Relaxed surfaces of MnAl4 (I4/m)

Miller indices refer to the conventional cell with roughly a = 6.3 Å, c = 3.7 Å. A slab's termination, or an adsorbate's site, needn't be the most stable one. Unless it was free, the lattice is the bulk crystal's, which may come from another functional.

A (121) slab (40 Al and 10 Mn atoms), relaxed in r2SCAN:
50
Lattice="7.3091 0 0 3.3135 9.0147 0 0 0 23.3322" pbc="T T F"
Al 4.814 0.884 7.061
Al 2.091 1.762 7.06
Al 6.851 2.651 7.092
Al 4.241 3.584 7.087
Al 6.471 5.391 7.061
Al 3.748 6.269 7.06
Al 8.508 7.158 7.092
Al 5.897 8.091 7.087
Mn 1.675 4.488 7.283
Mn 3.332 8.995 7.283
Al 3.215 0.543 9.405
Al 0.585 1.443 9.436
Al 2.768 3.283 9.392
Al 7.391 4.139 9.383
Al 4.872 5.05 9.405
Al 2.242 5.951 9.436
Al 4.425 7.791 9.392
Al 9.047 8.646 9.383
Mn 5.309 2.341 9.457
Mn 6.966 6.848 9.457
Al 3.751 1.998 11.636
Al 5.408 6.506 11.636
Mn 1.657 0.201 11.666
Al 6.402 1.13 11.657
Al 1.219 2.911 11.696
Al 5.878 3.78 11.675
Mn 3.313 4.708 11.666
Al 8.059 5.637 11.657
Al 2.876 7.418 11.696
Al 7.534 8.287 11.675
Al 4.889 0.77 13.95
Al 2.202 1.626 13.94
Mn 6.97 2.569 13.875
Al 4.385 3.466 13.896
Al 1.755 4.367 13.927
Al 6.545 5.278 13.95
Al 3.859 6.133 13.94
Mn 8.627 7.076 13.875
Al 6.042 7.973 13.896
Al 3.412 8.874 13.927
Mn 3.295 0.421 16.049
Mn 4.952 4.929 16.049
Al 0.73 1.326 16.245
Al 5.428 2.259 16.24
Al 2.386 5.833 16.245
Al 7.085 6.766 16.24
Al 2.879 3.147 16.272
Al 7.465 4.025 16.271
Al 4.536 7.655 16.272
Al 9.122 8.533 16.271

A (231) slab (56 Al and 14 Mn atoms), relaxed in r2SCAN:
70
Lattice="9.6044 0 0 -1.0012 9.8096 0 0 0 25.0138" pbc="T T F"
Al 1.575 0.65 7.216
Al 6.377 0.65 7.216
Al 3.978 1.869 7.463
Al 8.78 1.869 7.463
Mn 1.533 3.187 7.927
Mn 6.335 3.187 7.927
Al 3.933 4.489 8.018
Al 8.736 4.489 8.018
Al 1.474 5.837 8.35
Al 6.276 5.837 8.35
Al 3.825 7.21 8.678
Al 8.627 7.21 8.678
Al 1.462 8.506 8.898
Al 6.265 8.506 8.898
Mn 0.058 0.015 9.392
Mn 4.86 0.015 9.392
Al 2.441 1.329 9.674
Al 7.244 1.329 9.674
Al -0.025 2.68 10.027
Al 4.778 2.68 10.027
Al 2.293 4.069 10.312
Al 7.095 4.069 10.312
Al -0.099 5.377 10.632
Al 4.703 5.377 10.632
Mn 2.288 6.679 10.988
Mn 7.09 6.679 10.988
Al -0.11 7.993 11.174
Al 4.692 7.993 11.174
Al 2.264 9.312 11.551
Al 7.067 9.312 11.551
Al 0.774 0.881 11.88
Al 5.576 0.881 11.88
Al 3.17 2.225 12.221
Al 7.972 2.225 12.221
Mn 0.76 3.545 12.507
Mn 5.562 3.545 12.507
Al 3.153 4.865 12.793
Al 7.955 4.865 12.793
Al 0.746 6.209 13.133
Al 5.549 6.209 13.133
Al 3.057 7.588 13.463
Al 7.859 7.588 13.463
Al 0.63 8.906 13.84
Al 5.432 8.906 13.84
Mn 4.034 0.411 14.026
Mn 8.837 0.411 14.026
Al 1.619 1.712 14.382
Al 6.422 1.712 14.382
Al 4.03 3.02 14.702
Al 8.832 3.02 14.702
Al 1.545 4.41 14.987
Al 6.347 4.41 14.987
Al 3.881 5.761 15.34
Al 8.683 5.761 15.34
Mn 1.463 7.075 15.622
Mn 6.265 7.075 15.622
Al 3.859 8.393 16.116
Al 8.661 8.393 16.116
Al 1.496 9.69 16.336
Al 6.298 9.69 16.336
Al 0.047 1.253 16.663
Al 4.849 1.253 16.663
Al 2.389 2.601 16.996
Al 7.191 2.601 16.996
Mn -0.012 3.902 17.087
Mn 4.79 3.902 17.087
Al 2.345 5.221 17.551
Al 7.147 5.221 17.551
Al -0.054 6.439 17.798
Al 4.748 6.439 17.798
